Relaxed structures: R-3 CaSnO3(01-12) on Fm-3m ZrO2(111)

2 cells of CaSnO3(01-12) on 6 of ZrO2(111), with [01-1-1] along [1-21]; the film is strained by +3.8% and −2.1% in the plane and −0.1% along its normal. The learned potential PET-MAD placed the film on the substrate, for up to three pairs of terminations. DFT then relaxed up to 6 Å on each side of the interface, with the rest of the substrate held and the rest of the film rigid, and the same atoms of each slab alone.

The interface (20 Ca, 144 O, 20 Sn and 42 Zr atoms), relaxed in r2SCAN+rVV10:
226
Lattice="0 6.2226 0 -10.7778 0 0 0 0 53.76" pbc="T T F"
O -10.775 2.074 7.117
O -7.182 2.074 7.117
O -3.59 2.074 7.117
O -8.979 5.186 7.117
O -5.386 5.186 7.117
O -1.793 5.186 7.117
Zr -8.983 3.103 7.912
Zr -5.391 3.103 7.912
Zr -1.798 3.103 7.912
Zr -7.187 6.214 7.912
Zr -3.594 6.214 7.912
Zr -0.002 6.214 7.912
O -8.979 1.035 8.652
O -5.387 1.035 8.652
O -1.794 1.035 8.652
O -10.776 4.146 8.652
O -7.183 4.146 8.652
O -3.591 4.146 8.652
O -8.981 3.109 10.059
O -5.388 3.109 10.059
O -1.796 3.109 10.059
O -7.184 6.221 10.059
O -3.592 6.221 10.059
O 0.001 6.221 10.059
Zr -8.986 1.035 10.805
Zr -5.393 1.035 10.805
Zr -1.801 1.035 10.805
Zr -7.19 4.146 10.805
Zr -3.597 4.146 10.805
Zr -0.004 4.146 10.805
O -7.184 2.072 11.534
O -3.592 2.072 11.534
O 0.001 2.072 11.534
O -8.981 5.184 11.534
O -5.388 5.184 11.534
O -1.796 5.184 11.534
O -8.982 1.037 13.004
O -5.389 1.037 13.004
O -1.796 1.037 13.004
O -7.185 4.148 13.004
O -3.593 4.148 13.004
O 0 4.148 13.004
Zr -7.185 2.074 13.737
Zr -3.593 2.074 13.737
Zr 0 2.074 13.737
Zr -8.982 5.186 13.737
Zr -5.389 5.186 13.737
Zr -1.796 5.186 13.737
O -7.185 0 14.47
O -3.593 0 14.47
O 0 0 14.47
O -8.982 3.111 14.47
O -5.389 3.111 14.47
O -1.796 3.111 14.47
O -7.185 2.074 15.937
O -3.593 2.074 15.937
O 0 2.074 15.937
O -8.982 5.186 15.937
O -5.389 5.186 15.937
O -1.796 5.186 15.937
Zr -7.185 0 16.67
Zr -3.593 0 16.67
Zr 0 0 16.67
Zr -8.982 3.111 16.67
Zr -5.389 3.111 16.67
Zr -1.796 3.111 16.67
O -8.982 1.037 17.404
O -5.389 1.037 17.404
O -1.796 1.037 17.404
O -7.185 4.148 17.404
O -3.593 4.148 17.404
O 0 4.148 17.404
O -7.185 0 18.87
O -3.593 0 18.87
O 0 0 18.87
O -8.982 3.111 18.87
O -5.389 3.111 18.87
O -1.796 3.111 18.87
Zr -8.982 1.037 19.604
Zr -5.389 1.037 19.604
Zr -1.796 1.037 19.604
Zr -7.185 4.148 19.604
Zr -3.593 4.148 19.604
Zr 0 4.148 19.604
O -7.185 2.074 20.337
O -3.593 2.074 20.337
O 0 2.074 20.337
O -8.982 5.186 20.337
O -5.389 5.186 20.337
O -1.796 5.186 20.337
O -5.383 1.044 21.726
O -1.841 0.94 21.85
O -8.948 0.997 21.796
O -10.707 4.109 21.82
O -7.231 4.213 21.769
O -3.59 4.266 21.89
Zr -0.007 1.94 22.537
Zr -7.146 2.043 22.508
Zr -1.638 5.132 22.472
Zr -5.431 5.212 22.485
Zr -3.708 2.183 22.641
Zr -8.921 5.206 22.599
O -1.748 3.014 23.166
O -5.551 3.149 23.166
O -8.905 3.025 23.346
O -10.711 6.163 23.261
O -7.063 0.063 23.358
O -3.942 0.233 23.55
O -1.872 5.186 24.529
O -0.021 1.964 24.686
O -3.727 2.922 24.685
O -8.8 5.172 24.732
O -7.082 2.003 25.081
Zr -1.757 3.08 25.282
O -5.499 5.034 25.303
Zr -9.093 3.077 25.406
Zr -3.568 5.96 25.489
Zr -7.295 6.187 25.734
Zr -0.208 6.217 25.678
O -2.041 1.109 25.945
Zr -5.477 3.015 25.86
O -0.012 4.145 25.907
O -9.168 1.022 26.339
O -4.759 1.167 26.345
O -7.665 4.036 26.639
O -2.801 4.315 26.732
O -0.643 6.037 27.74
O -6.798 0.064 27.819
O -5.446 3.344 28.042
O -0.107 3.108 28.4
Ca -9.696 1.046 28.51
Ca -4.634 1.026 28.521
Sn -1.688 4.381 28.464
Sn -7.196 4.379 28.573
O -2.853 2.751 29.222
O -8.178 2.749 29.34
O -3.313 5.492 29.288
O -8.758 5.379 29.517
Sn -4.381 3.838 29.994
Ca -1.722 0.946 30.126
Sn -9.889 3.765 30.098
Ca -7.206 0.913 30.262
O -6.091 4.903 30.272
O -0.837 4.854 30.354
O -5.195 1.923 30.593
O -10.471 1.782 30.671
O -9.203 3.734 32.035
O -3.812 3.765 31.975
O -2.713 0.792 32.209
O -8.105 0.733 32.28
Ca -7.143 4.645 32.375
Ca -1.758 4.675 32.407
Sn -4.469 1.798 32.528
Sn -9.856 1.77 32.58
O -5.546 0.152 33.225
O -0.158 0.152 33.225
O -6.084 2.835 33.39
O -0.695 2.835 33.39
Sn -7.159 1.205 34.081
Sn -1.77 1.205 34.081
Ca -9.867 4.545 34.208
Ca -4.478 4.545 34.208
O -8.919 2.221 34.376
O -3.53 2.221 34.376
O -7.817 5.456 34.623
O -2.428 5.456 34.623
O -6.507 1.134 36.029
O -1.118 1.134 36.029
O -5.404 4.369 36.275
O -0.015 4.369 36.275
Ca -9.844 2.045 36.444
Ca -4.455 2.045 36.444
Sn -7.166 5.384 36.572
Sn -1.777 5.384 36.572
O -8.241 3.754 37.261
O -2.852 3.754 37.261
O -8.779 0.214 37.426
O -3.39 0.214 37.426
Sn -9.854 4.806 38.117
Sn -4.465 4.806 38.117
Ca -7.173 1.923 38.243
Ca -1.784 1.923 38.243
O -6.225 5.823 38.412
O -0.836 5.823 38.412
O -10.511 2.835 38.659
O -5.122 2.835 38.659
O -9.202 4.735 40.065
O -3.813 4.735 40.065
O -8.099 1.747 40.311
O -2.71 1.747 40.311
Ca -7.15 5.646 40.48
Ca -1.761 5.646 40.48
Sn -9.86 2.763 40.608
Sn -4.471 2.763 40.608
O -5.546 1.132 41.297
O -0.158 1.132 41.297
O -6.084 3.815 41.462
O -0.695 3.815 41.462
Sn -7.157 2.195 42.16
Sn -1.768 2.195 42.16
Ca -9.852 5.521 42.232
Ca -4.464 5.521 42.232
O -8.917 3.212 42.441
O -3.528 3.212 42.441
O -7.839 0.248 42.706
O -2.45 0.248 42.706
O -6.543 2.155 44.123
O -1.154 2.155 44.123
O -5.431 5.371 44.215
O -0.042 5.371 44.215
Ca -9.806 2.979 44.535
Ca -4.417 2.979 44.535
Sn -7.167 0.161 44.654
Sn -1.778 0.161 44.654
O -8.189 4.722 45.356
O -2.8 4.722 45.356
O -8.773 1.153 45.581
O -3.384 1.153 45.581
Sn -9.926 5.712 46.03
Sn -4.537 5.712 46.03
O -6.144 0.65 46.423
O -0.756 0.65 46.423
Ca -7.037 2.869 46.386
Ca -1.648 2.869 46.386
O -10.487 3.914 46.654
O -5.098 3.914 46.654

The strained slab of R-3 CaSnO3(01-12) alone (20 Ca, 60 O and 20 Sn atoms), relaxed in r2SCAN+rVV10:
100
Lattice="0 6.2226 0 -10.7778 0 0 0 0 32" pbc="T T F"
O -6.519 0.053 6.7
O -1.13 0.053 6.7
O -5.488 3.319 6.928
O -0.099 3.319 6.928
Ca -9.977 1.105 6.972
Ca -4.588 1.105 6.972
Sn -7.087 4.484 7.326
Sn -1.698 4.484 7.326
O -8.238 2.821 7.763
O -2.849 2.821 7.763
O -8.823 5.469 7.99
O -3.435 5.469 7.99
Sn -9.844 3.805 8.689
Sn -4.455 3.805 8.689
Ca -7.208 0.996 8.816
Ca -1.819 0.996 8.816
O -6.196 4.807 9.133
O -0.807 4.807 9.133
O -10.471 1.813 9.228
O -5.082 1.813 9.228
O -9.172 3.718 10.63
O -3.783 3.718 10.63
O -8.1 0.761 10.906
O -2.711 0.761 10.905
Ca -7.163 4.673 11.12
Ca -1.774 4.673 11.12
Sn -9.857 1.776 11.19
Sn -4.468 1.776 11.19
O -5.541 0.155 11.883
O -0.152 0.155 11.883
O -6.079 2.838 12.048
O -0.69 2.838 12.048
Sn -7.154 1.208 12.739
Sn -1.765 1.208 12.739
Ca -9.862 4.548 12.865
Ca -4.473 4.548 12.865
O -8.914 2.224 13.034
O -3.525 2.224 13.034
O -7.812 5.459 13.28
O -2.423 5.459 13.28
O -6.502 1.137 14.687
O -1.113 1.137 14.687
O -5.399 4.372 14.933
O -0.01 4.372 14.933
Ca -9.839 2.048 15.102
Ca -4.45 2.048 15.102
Sn -7.16 5.387 15.229
Sn -1.771 5.387 15.229
O -8.236 3.756 15.918
O -2.847 3.756 15.918
O -8.773 0.217 16.084
O -3.385 0.217 16.084
Sn -9.848 4.809 16.774
Sn -4.459 4.809 16.774
Ca -7.168 1.926 16.901
Ca -1.779 1.926 16.901
O -6.219 5.825 17.07
O -0.83 5.825 17.07
O -10.506 2.838 17.316
O -5.117 2.838 17.316
O -9.197 4.738 18.723
O -3.808 4.738 18.723
O -8.093 1.75 18.968
O -2.705 1.75 18.968
Ca -7.144 5.649 19.137
Ca -1.756 5.649 19.137
Sn -9.855 2.765 19.265
Sn -4.466 2.765 19.265
O -5.541 1.135 19.954
O -0.152 1.135 19.954
O -6.079 3.818 20.119
O -0.69 3.818 20.119
Sn -7.152 2.198 20.817
Sn -1.763 2.198 20.817
Ca -9.847 5.524 20.889
Ca -4.458 5.524 20.889
O -8.911 3.215 21.099
O -3.522 3.215 21.099
O -7.833 0.251 21.364
O -2.444 0.251 21.364
O -6.537 2.158 22.78
O -1.149 2.158 22.78
O -5.425 5.374 22.872
O -0.036 5.374 22.872
Ca -9.801 2.982 23.192
Ca -4.412 2.982 23.192
Sn -7.162 0.164 23.311
Sn -1.772 0.164 23.311
O -8.184 4.725 24.013
O -2.795 4.725 24.013
O -8.768 1.156 24.238
O -3.379 1.156 24.238
Sn -9.921 5.715 24.687
Sn -4.532 5.715 24.687
Ca -7.032 2.872 25.043
Ca -1.643 2.872 25.043
O -6.139 0.653 25.081
O -0.75 0.653 25.081
O -10.481 3.917 25.311
O -5.092 3.917 25.311
